Relaxed surfaces of Sc3ZnO (Cmcm)

Miller indices refer to the conventional cell with roughly a = 3.4 Å, b = 11.6 Å, c = 8.8 Å. A slab's termination, or an adsorbate's site, needn't be the most stable one. Unless it was free, the lattice is the bulk crystal's, which may come from another functional.

A (130) slab (8 O, 24 Sc and 8 Zn atoms), relaxed in RPBE:
40
Lattice="7.6982 0 0 0 8.8893 0 0 0 23.702" pbc="T T F"
Zn 2.163 6.667 7.488
Sc 5.077 6.667 7.791
Sc 7.662 4.861 7.858
Sc 7.662 8.473 7.858
O 5.543 0 8.036
O 5.543 4.445 8.036
Sc 3.317 0.416 8.406
Sc 3.317 4.029 8.406
Sc 5.896 2.222 8.451
Zn 1.044 2.222 8.589
Zn 0.066 6.667 9.986
Sc 2.936 6.667 10.171
Sc 5.514 4.899 10.328
Sc 5.514 8.435 10.328
O 3.289 0.01 10.603
O 3.289 4.435 10.603
Sc 1.088 0.427 10.86
Sc 3.75 2.222 10.903
Sc 1.088 4.018 10.86
Zn 6.584 2.222 11.129
Zn 5.489 6.667 12.573
Sc 3.288 4.871 12.842
Sc 0.625 6.667 12.799
Sc 3.288 8.463 12.842
O 1.087 4.455 13.099
O 1.087 8.879 13.099
Sc 6.559 0.454 13.374
Sc 6.559 3.99 13.374
Sc 1.44 2.222 13.531
Zn 4.31 2.222 13.716
Zn 3.331 6.667 15.113
Sc 1.058 4.861 15.295
Sc 6.178 6.667 15.251
Sc 1.058 8.473 15.295
O 6.53 0 15.666
O 6.53 4.445 15.666
Sc 4.412 0.416 15.844
Sc 4.412 4.029 15.844
Sc 6.997 2.222 15.911
Zn 2.213 2.222 16.214

A (130) slab with H added as an adsorbate (1 H, 8 O, 24 Sc and 8 Zn atoms), relaxed in RPBE with the first 20 atoms held:
41
Lattice="7.6982 0 0 0 8.8893 0 0 0 23.702" pbc="T T F"
Zn 2.163 6.667 6.238
Sc 5.077 6.667 6.541
Sc 7.662 4.861 6.608
Sc 7.662 8.473 6.608
O 5.543 0 6.786
O 5.543 4.445 6.786
Sc 3.317 0.416 7.156
Sc 5.896 2.222 7.201
Sc 3.317 4.029 7.156
Zn 1.044 2.222 7.339
Zn 0.066 6.667 8.736
Sc 2.936 6.667 8.921
Sc 5.514 4.899 9.078
Sc 5.514 8.435 9.078
O 3.289 0.01 9.353
O 3.289 4.435 9.353
Sc 1.088 0.427 9.61
Sc 1.088 4.018 9.61
Sc 3.75 2.222 9.653
Zn 6.584 2.222 9.879
Zn 5.453 6.667 11.368
Sc 0.596 6.667 11.494
Sc 3.268 4.869 11.586
Sc 3.268 8.465 11.586
O 1.081 4.459 11.857
O 1.081 8.876 11.857
Sc 6.57 0.448 12.14
Sc 6.57 3.997 12.14
Sc 1.451 2.222 12.295
Zn 4.321 2.223 12.44
Zn 3.404 6.666 13.821
Sc 1.051 4.954 14.073
Sc 6.236 6.667 14.066
Sc 1.051 8.381 14.073
O 6.518 0.039 14.402
O 6.518 4.406 14.401
Sc 4.409 0.426 14.568
Sc 4.408 4.019 14.568
Sc 7.004 2.222 14.663
Zn 2.209 2.223 14.961
H 0.356 6.667 15.086

A (130) slab with H added as an adsorbate (1 H, 8 O, 24 Sc and 8 Zn atoms), relaxed in RPBE with the first 20 atoms held:
41
Lattice="7.6982 0 0 0 8.8893 0 0 0 23.702" pbc="T T F"
Zn 2.163 6.667 6.238
Sc 5.077 6.667 6.541
Sc 7.662 4.861 6.608
Sc 7.662 8.473 6.608
O 5.543 0 6.786
O 5.543 4.445 6.786
Sc 3.317 0.416 7.156
Sc 5.896 2.222 7.201
Sc 3.317 4.029 7.156
Zn 1.044 2.222 7.339
Zn 0.066 6.667 8.736
Sc 2.936 6.667 8.921
Sc 5.514 4.899 9.078
Sc 5.514 8.435 9.078
O 3.289 0.01 9.353
O 3.289 4.435 9.353
Sc 1.088 0.427 9.61
Sc 1.088 4.018 9.61
Sc 3.75 2.222 9.653
Zn 6.584 2.222 9.879
Zn 5.496 6.667 11.315
Sc 0.622 6.667 11.542
Sc 3.289 4.886 11.6
Sc 3.289 8.448 11.6
O 1.083 4.459 11.853
O 1.083 8.875 11.853
Sc 6.557 0.453 12.139
Sc 6.557 3.991 12.139
Sc 1.454 2.222 12.257
Zn 4.305 2.222 12.425
Zn 3.332 6.667 13.895
Sc 6.134 6.667 14.005
Sc 1.057 4.868 14.058
Sc 1.057 8.466 14.058
O 6.549 0.004 14.399
O 6.549 4.44 14.399
Sc 4.416 0.51 14.616
Sc 4.416 3.935 14.616
Sc 7.012 2.222 14.68
Zn 2.129 2.222 14.913
H 5.187 2.222 15.635
